Relaxed crystal structures

SrGa2Sb2O7 (R32), relaxed in r2SCAN:
{"group": "R32", "cell": {"a": 5.422, "c": 23.918}, "sites": [["Sr", "3a", 0, 0, 0], ["Ga", "6c", 0, 0, 0.4249], ["Sb", "6c", 0, 0, 0.2232], ["O", "3b", 0, 0, 0.5], ["O", "18f", 0.0101, 0.6268, 0.9343]]}

Cs2SrTa2O7 (P-1), relaxed in r2SCAN:
{"group": "P-1", "cell": {"a": 7.981, "b": 10.651, "c": 6.547, "alpha": 90.4, "beta": 90.84, "gamma": 71.05}, "sites": [["Sr", "2i", 0.2938, 0.269, 0.2418], ["Ta", "2i", 0.6419, 0.1459, 0.7558], ["Ta", "2i", 0.934, 0.3352, 0.7286], ["Cs", "2i", 0.8812, 0.1172, 0.2523], ["Cs", "2i", 0.3213, 0.4931, 0.7596], ["O", "2i", 0.2951, 0.0346, 0.237], ["O", "2i", 0.8705, 0.1734, 0.7491], ["O", "2i", 0.5201, 0.2232, 0.5256], ["O", "2i", 0.5376, 0.2283, -0.0102], ["O", "2i", 0.0315, 0.3285, 0.4757], ["O", "2i", 0.0874, 0.3333, 0.9378], ["O", "2i", 0.2661, 0.5194, 0.2552]]}

Cs2SrTa2O7 (C2/c), relaxed in r2SCAN:
{"group": "C2/c", "cell": {"a": 11.346, "b": 6.316, "c": 14.603, "beta": 106.62}, "sites": [["Sr", "4c", 0.25, 0.25, 0], ["Cs", "8f", 0.6514, 0.215, 0.171], ["Ta", "8f", 0.9686, 0.2239, 0.1262], ["O", "4e", 0, 0.36, 0.25], ["O", "8f", 0.1193, 0.172, 0.1079], ["O", "8f", 0.8891, 0.9728, 0.1295], ["O", "8f", 0.8764, 0.4107, 0.0403]]}

Cs2SrTa2O7 (C2/c), relaxed in r2SCAN:
{"group": "C2/c", "cell": {"a": 12.731, "b": 5.911, "c": 12.252, "beta": 93.61}, "sites": [["Sr", "4c", 0.25, 0.25, 0], ["Cs", "8f", 0.6285, 0.119, 0.1886], ["Ta", "8f", 0.9414, 0.1279, 0.0986], ["O", "4e", 0, 0.1867, 0.25], ["O", "8f", 0.085, 0.0444, 0.0506], ["O", "8f", 0.8342, 0.9538, 0.1486], ["O", "8f", 0.8867, 0.4046, 0.0615]]}

SrLu2Al2O7 (Ima2), relaxed in r2SCAN:
{"group": "Ima2", "cell": {"a": 22.781, "b": 5.187, "c": 11.469}, "sites": [["Sr", "4a", 0, 0, 0.525], ["Sr", "4b", 0.25, 0.997, 0.2933], ["Lu", "8c", 0.1714, 0.0057, 0.0151], ["Lu", "8c", 0.1096, 0.0187, 0.7335], ["Al", "4b", 0.25, 0.4314, 0.0977], ["Al", "8c", 0.1129, 0.5714, 0.9078], ["Al", "4a", 0, 0.5, 0.7409], ["O", "4b", 0.25, 0.7667, 0.085], ["O", "4b", 0.25, 0.255, 0.4673], ["O", "8c", 0.1869, 0.2848, 0.1627], ["O", "8c", 0.1186, 0.2409, 0.8991], ["O", "8c", 0.1082, 0.8194, 0.5556], ["O", "8c", 0.168, 0.7684, 0.8503], ["O", "8c", 0.0503, 0.6792, 0.8308], ["O", "8c", 0.0426, 0.2685, 0.669]]}

SrLu2O(BO3)2 (Pnma), relaxed in r2SCAN:
{"group": "Pnma", "cell": {"a": 19.471, "b": 3.477, "c": 9.658}, "sites": [["Sr", "4c", 0.1557, 0.75, 0.5652], ["Lu", "4c", 0.9734, 0.75, 0.1413], ["Lu", "4c", 0.1651, 0.75, 0.0754], ["B", "4c", 0.1955, 0.25, 0.803], ["B", "4c", 0.0835, 0.25, 0.3024], ["O", "4c", 0.0603, 0.75, -0.0102], ["O", "4c", 0.2122, 0.25, 0.9435], ["O", "4c", 0.1274, 0.25, 0.763], ["O", "4c", 0.2409, 0.25, 0.6957], ["O", "4c", 0.1317, 0.25, 0.194], ["O", "4c", 0.0148, 0.25, 0.2624], ["O", "4c", 0.1051, 0.25, 0.4338]]}

Rb2SrSb2O7 (I4/mmm), relaxed in r2SCAN:
{"group": "I4/mmm", "cell": {"a": 4.01, "c": 22.216}, "sites": [["Sr", "2b", 0, 0, 0.5], ["Rb", "4e", 0, 0, 0.3063], ["Sb", "4e", 0, 0, 0.0913], ["O", "2a", 0, 0, 0], ["O", "8g", 0, 0.5, 0.0803], ["O", "4e", 0, 0, 0.1761]]}

Cs2SrSb2O7 (C2/c), relaxed in r2SCAN:
{"group": "C2/c", "cell": {"a": 11.371, "b": 6.39, "c": 14.2, "beta": 106.38}, "sites": [["Sr", "4c", 0.25, 0.25, 0], ["Cs", "8f", 0.6501, 0.2055, 0.1785], ["Sb", "8f", 0.9635, 0.2112, 0.1219], ["O", "4e", 0, 0.351, 0.25], ["O", "8f", 0.1191, 0.1587, 0.1078], ["O", "8f", 0.8822, 0.9657, 0.1374], ["O", "8f", 0.8734, 0.4204, 0.0435]]}

K2SrSb2O7 (C2/c), relaxed in r2SCAN:
{"group": "C2/c", "cell": {"a": 12.238, "b": 5.814, "c": 11.474, "beta": 90.84}, "sites": [["Sr", "4c", 0.25, 0.25, 0], ["K", "8f", 0.6345, 0.142, 0.1929], ["Sb", "8f", 0.9414, 0.1558, 0.0997], ["O", "4e", 0, 0.2852, 0.25], ["O", "8f", 0.0836, 0.0197, 0.0647], ["O", "8f", 0.8326, 0.968, 0.1624], ["O", "8f", 0.8827, 0.4349, 0.0466]]}

SrBi2O(BO3)2 (P63), relaxed in r2SCAN:
{"group": "P6_3", "cell": {"a": 9.164, "c": 13.492}, "sites": [["Sr", "6c", 0.3403, 0.0317, 0.25], ["Bi", "6c", 0.3591, 0.3602, 0.4041], ["Bi", "6c", 0.3499, 0.3655, 0.0993], ["B", "2a", 0, 0, 0.3787], ["B", "2a", 0, 0, 0.1324], ["B", "2b", "1/3", "2/3", 0.3666], ["B", "2b", "1/3", "2/3", 0.131], ["B", "2b", "2/3", "1/3", 0.4034], ["B", "2b", "2/3", "1/3", 0.0991], ["O", "6c", 0.41, 0.3703, 0.2508], ["O", "6c", 0.172, 0.0951, 0.3768], ["O", "6c", 0.0828, 0.9104, 0.1349], ["O", "6c", 0.4999, 0.705, 0.3681], ["O", "6c", 0.4929, 0.6896, 0.1285], ["O", "6c", 0.8037, 0.3103, 0.4036], ["O", "6c", 0.7984, 0.2999, 0.0992]]}
